Relaxed crystal structures

ReCo8 (I4/mmm), relaxed in r2SCAN:
{"group": "I4/mmm", "cell": {"a": 7.588, "c": 3.537}, "sites": [["Re", "2a", 0, 0, 0], ["Co", "8h", 0.3294, 0.3294, 0], ["Co", "8i", 0.3381, 0, 0]]}

CoIr (P-3m1), relaxed in r2SCAN:
{"group": "P-3m1", "cell": {"a": 2.659, "c": 8.356}, "sites": [["Ir", "2d", "1/3", "2/3", 0.1371], ["Co", "2d", "1/3", "2/3", 0.6131]]}

CoPt (P-3m1), relaxed in r2SCAN:
{"group": "P-3m1", "cell": {"a": 2.681, "c": 8.637}, "sites": [["Pt", "2d", "1/3", "2/3", 0.1455], ["Co", "2d", "1/3", "2/3", 0.6091]]}

Co16OsPt15 (P4/mmm), relaxed in r2SCAN:
{"group": "P4/mmm", "cell": {"a": 7.574, "c": 7.443}, "sites": [["Os", "1a", 0, 0, 0], ["Pt", "1c", 0.5, 0.5, 0], ["Pt", "2f", 0, 0.5, 0], ["Pt", "4j", 0.2499, 0.2499, 0], ["Pt", "1b", 0, 0, 0.5], ["Pt", "1d", 0.5, 0.5, 0.5], ["Pt", "2e", 0, 0.5, 0.5], ["Pt", "4k", 0.2506, 0.2506, 0.5], ["Co", "8s", 0.2456, 0, 0.2487], ["Co", "8t", 0.2512, 0.5, 0.2497]]}

Co23OsPt8 (Amm2), relaxed in r2SCAN:
{"group": "Amm2", "cell": {"a": 4.135, "b": 10.454, "c": 17.958}, "sites": [["Os", "2a", 0, 0, 0.0033], ["Pt", "4d", 0, 0.2547, 0.0002], ["Co", "2a", 0, 0, 0.5052], ["Co", "4d", 0, 0.1199, 0.1241], ["Co", "4d", 0, 0.3832, 0.1232], ["Pt", "2a", 0, 0, 0.25], ["Pt", "2a", 0, 0, 0.7511], ["Co", "4d", 0, 0.2495, 0.2544], ["Co", "4d", 0, 0.1315, 0.3724], ["Co", "4d", 0, 0.3645, 0.372], ["Co", "2b", 0.5, 0, 0.1603], ["Co", "2b", 0.5, 0, 0.6626], ["Pt", "4e", 0.5, 0.2506, 0.1667], ["Co", "4e", 0.5, 0.1317, 0.2939], ["Co", "4e", 0.5, 0.366, 0.2935], ["Pt", "2b", 0.5, 0, 0.4168], ["Pt", "2b", 0.5, 0, 0.9131], ["Co", "4e", 0.5, 0.249, 0.4113], ["Co", "4e", 0.5, 0.1162, 0.5447], ["Co", "4e", 0.5, 0.3785, 0.5437]]}

Co24OsPt23 (Cm), relaxed in r2SCAN:
{"group": "Cm", "cell": {"a": 22.681, "b": 7.564, "c": 7.465, "beta": 90}, "sites": [["Os", "2a", 0.0004, 0, -0.0002], ["Co", "2a", 0.1717, 0, 0.0046], ["Co", "2a", 0.3288, 0, 0.0041], ["Co", "2a", 0.4995, 0, -0.0003], ["Co", "2a", 0.6678, 0, 0.0003], ["Co", "2a", 0.8319, 0, 0.0003], ["Co", "2a", 0.0005, 0, 0.5], ["Co", "2a", 0.1715, 0, 0.4955], ["Co", "2a", 0.3295, 0, 0.4953], ["Co", "2a", 0.4994, 0, 0.5], ["Co", "2a", 0.6671, 0, 0.4996], ["Co", "2a", 0.832, 0, 0.4996], ["Pt", "2a", 0.0848, 0, 0.2527], ["Co", "2a", 0.2501, 0, 0.2501], ["Pt", "2a", 0.4158, 0, 0.2489], ["Pt", "2a", 0.5839, 0, 0.249], ["Pt", "2a", 0.7499, 0, 0.2505], ["Pt", "2a", 0.9156, 0, 0.2531], ["Pt", "2a", 0.0847, 0, 0.7467], ["Pt", "2a", 0.2502, 0, 0.7497], ["Pt", "2a", 0.4159, 0, 0.7505], ["Pt", "2a", 0.5838, 0, 0.7507], ["Pt", "2a", 0.7499, 0, 0.7494], ["Pt", "2a", 0.9157, 0, 0.7467], ["Co", "4b", 0.0831, 0.2484, 0.0002], ["Co", "4b", 0.25, 0.2423, 0.0041], ["Co", "4b", 0.417, 0.2515, 0.0002], ["Co", "4b", 0.084, 0.2518, 0.4996], ["Co", "4b", 0.2501, 0.2425, 0.4961], ["Co", "4b", 0.416, 0.248, 0.4996], ["Pt", "4b", 0, 0.2514, 0.2526], ["Pt", "4b", 0.1682, 0.2468, 0.2497], ["Pt", "4b", 0.3318, 0.2462, 0.2493], ["Pt", "4b", 0, 0.2515, 0.7472], ["Pt", "4b", 0.167, 0.25, 0.7504], ["Pt", "4b", 0.3331, 0.2497, 0.7504]]}

Co24OsPt23 (Cmmm), relaxed in r2SCAN:
{"group": "Cmmm", "cell": {"a": 22.714, "b": 7.599, "c": 7.434}, "sites": [["Os", "2a", 0, 0, 0], ["Pt", "4g", 0.166, 0, 0], ["Pt", "4g", 0.3329, 0, 0], ["Pt", "2b", 0.5, 0, 0], ["Pt", "8p", 0.0833, 0.2507, 0], ["Pt", "4e", 0.25, 0.25, 0], ["Pt", "2d", 0, 0, 0.5], ["Pt", "4h", 0.1661, 0, 0.5], ["Pt", "4h", 0.3334, 0, 0.5], ["Pt", "2c", 0.5, 0, 0.5], ["Pt", "8q", 0.0835, 0.2507, 0.5], ["Pt", "4f", 0.25, 0.25, 0.5], ["Co", "8o", 0.0803, 0, 0.2478], ["Co", "8o", 0.2492, 0, 0.2506], ["Co", "8o", 0.4167, 0, 0.25], ["Co", "8n", 0, 0.2452, 0.2485], ["Co", "16r", 0.167, 0.2504, 0.2498]]}
